Relaxed structures: I4/mmm In(101) on P42/mnm GeO2(100)

8 cells of In(101) on 6 of GeO2(100), with [1-3-1] along [001]; the film is strained by +0.3% and −0.8% in the plane and +0.6% along its normal. The learned potential PET-MAD placed the film on the substrate, for up to three pairs of terminations. DFT then relaxed up to 6 Å on each side of the interface, with the rest of the substrate held and the rest of the film rigid, and the same atoms of each slab alone.

The interface (Ge48In40O96), relaxed in r2SCAN+rVV10:
184
Lattice="5.7505 0 0 0 13.1987 0 0 0 44.8" pbc="T T F"
O 2.874 1.603 6.985
O 5.75 1.603 6.985
O 2.874 6.002 6.985
O 5.75 6.002 6.985
O 2.874 10.402 6.985
O 5.75 10.402 6.985
Ge 1.437 2.125 7.957
Ge 4.312 2.125 7.957
Ge 1.437 6.524 7.957
Ge 4.312 6.524 7.957
Ge 1.437 10.924 7.957
Ge 4.312 10.924 7.957
O 0 3.203 8.727
O 2.875 3.203 8.727
O 0 7.603 8.727
O 2.875 7.603 8.727
O 0 12.002 8.727
O 2.875 12.002 8.727
O 1.438 0.923 9.341
O 4.313 0.923 9.341
O 1.438 5.323 9.341
O 4.313 5.323 9.341
O 1.438 9.722 9.341
O 4.313 9.722 9.341
Ge 0 0.002 10.155
Ge 2.875 0.002 10.155
Ge 0 4.402 10.155
Ge 2.875 4.402 10.155
Ge 0 8.802 10.155
Ge 2.875 8.802 10.155
O 1.438 3.545 11
O 4.313 3.545 11
O 1.438 7.944 11
O 4.313 7.944 11
O 1.438 12.344 11
O 4.313 12.344 11
O 0 1.345 11.507
O 2.875 1.345 11.507
O 0 5.744 11.507
O 2.875 5.744 11.507
O 0 10.144 11.507
O 2.875 10.144 11.507
Ge 1.438 2.2 12.358
Ge 4.313 2.2 12.358
Ge 1.438 6.599 12.358
Ge 4.313 6.599 12.358
Ge 1.438 10.999 12.358
Ge 4.313 10.999 12.358
O 0 3.055 13.214
O 2.875 3.055 13.214
O 0 7.455 13.214
O 2.875 7.455 13.214
O 0 11.855 13.214
O 2.875 11.855 13.214
O 1.438 0.856 13.702
O 4.313 0.856 13.702
O 1.438 5.255 13.702
O 4.313 5.255 13.702
O 1.438 9.655 13.702
O 4.313 9.655 13.702
Ge 0 0 14.558
Ge 2.875 0 14.558
Ge 0 4.4 14.558
Ge 2.875 4.4 14.558
Ge 0 8.799 14.558
Ge 2.875 8.799 14.558
O 1.438 3.544 15.414
O 4.313 3.544 15.414
O 1.438 7.943 15.414
O 4.313 7.943 15.414
O 1.438 12.343 15.414
O 4.313 12.343 15.414
O 0 1.344 15.902
O 2.875 1.344 15.902
O 0 5.744 15.902
O 2.875 5.744 15.902
O 0 10.143 15.902
O 2.875 10.143 15.902
Ge 1.438 2.2 16.758
Ge 4.313 2.2 16.758
Ge 1.438 6.599 16.758
Ge 4.313 6.599 16.758
Ge 1.438 10.999 16.758
Ge 4.313 10.999 16.758
O 0 3.055 17.614
O 2.875 3.055 17.614
O 0 7.455 17.614
O 2.875 7.455 17.614
O 0 11.855 17.614
O 2.875 11.855 17.614
O 1.438 0.856 18.102
O 4.313 0.856 18.102
O 1.438 5.255 18.102
O 4.313 5.255 18.102
O 1.438 9.655 18.102
O 4.313 9.655 18.102
Ge 0 0 18.958
Ge 2.875 0 18.958
Ge 0 4.4 18.958
Ge 2.875 4.4 18.958
Ge 0 8.799 18.958
Ge 2.875 8.799 18.958
O 1.439 3.544 19.816
O 4.313 3.544 19.815
O 1.438 7.942 19.816
O 4.314 7.942 19.816
O 1.439 12.341 19.814
O 4.313 12.343 19.817
O 0 1.336 20.331
O 2.879 1.337 20.33
O 2.875 5.735 20.332
O 5.75 5.735 20.333
O 0.003 10.133 20.333
O 2.875 10.135 20.332
Ge 1.44 2.205 21.156
Ge 4.316 2.206 21.16
Ge 1.438 6.604 21.162
Ge 4.313 6.605 21.159
Ge 1.439 11.005 21.16
Ge 4.316 11.004 21.159
O 0.005 3.119 21.996
O 2.876 3.117 21.996
O 2.879 7.516 22
O 5.749 7.518 22
O 0.004 11.916 22
O 2.877 11.916 21.998
O 1.441 1.001 22.599
O 4.315 0.998 22.617
O 1.441 5.393 22.609
O 4.316 5.403 22.613
O 1.438 9.801 22.622
O 4.315 9.795 22.6
Ge 0.001 4.342 23.357
Ge 2.884 4.342 23.355
Ge 0.003 8.745 23.357
Ge 2.879 8.746 23.356
Ge 0.009 13.145 23.355
Ge 2.875 13.143 23.356
O 1.444 3.794 24.377
O 4.318 3.765 24.353
O 1.442 8.155 24.354
O 4.317 8.218 24.386
O 1.442 12.606 24.373
O 4.319 12.571 24.364
In 4.42 2.289 26.739
In 1.545 7.205 26.719
In 4.413 12.124 26.797
In 1.546 0.597 26.937
In 1.525 3.881 26.87
In 4.433 5.578 26.94
In 4.406 8.836 26.911
In 1.553 10.52 26.871
In 3.687 0.525 29.628
In 3.664 3.808 29.616
In 0.806 8.758 29.604
In 0.786 2.188 29.708
In 0.81 5.485 29.684
In 3.665 7.135 29.693
In 3.68 10.438 29.714
In 0.791 12.071 29.659
In 0.112 0.496 32.352
In 2.987 2.146 32.352
In 0.112 3.796 32.352
In 2.987 5.446 32.352
In 0.112 7.095 32.352
In 2.987 8.745 32.352
In 0.112 10.395 32.352
In 2.987 12.045 32.352
In 2.04 0.522 34.997
In 4.916 2.172 34.997
In 2.04 3.822 34.997
In 4.916 5.472 34.997
In 2.04 7.122 34.997
In 4.916 8.771 34.997
In 2.04 10.421 34.997
In 4.916 12.071 34.997
In 3.967 0.529 37.709
In 1.092 2.179 37.709
In 3.967 3.829 37.709
In 1.092 5.479 37.709
In 3.967 7.129 37.709
In 1.092 8.778 37.709
In 3.967 10.428 37.709
In 1.092 12.078 37.709

The strained slab of I4/mmm In(101) alone (In40), relaxed in r2SCAN+rVV10:
40
Lattice="5.7505 0 0 0 13.1987 0 0 0 24" pbc="T T F"
In 1.734 0.533 6.572
In 4.61 2.182 6.571
In 1.736 3.833 6.571
In 4.614 5.482 6.571
In 1.738 7.133 6.572
In 4.613 8.782 6.57
In 1.736 10.432 6.57
In 4.61 12.082 6.574
In 3.611 0.55 9.311
In 0.737 2.199 9.31
In 3.612 3.849 9.31
In 0.737 5.499 9.311
In 3.612 7.149 9.31
In 0.736 8.799 9.31
In 3.611 10.447 9.311
In 0.737 12.098 9.311
In 5.642 0.576 11.989
In 2.767 2.226 11.989
In 5.642 3.876 11.989
In 2.767 5.526 11.989
In 5.642 7.176 11.989
In 2.767 8.825 11.989
In 5.642 10.475 11.989
In 2.767 12.125 11.989
In 1.821 0.603 14.634
In 4.696 2.252 14.634
In 1.821 3.902 14.634
In 4.696 5.552 14.634
In 1.821 7.202 14.634
In 4.696 8.852 14.634
In 1.821 10.502 14.634
In 4.696 12.151 14.634
In 3.747 0.61 17.347
In 0.872 2.26 17.347
In 3.747 3.909 17.347
In 0.872 5.559 17.347
In 3.747 7.209 17.347
In 0.872 8.859 17.347
In 3.747 10.509 17.347
In 0.872 12.159 17.347
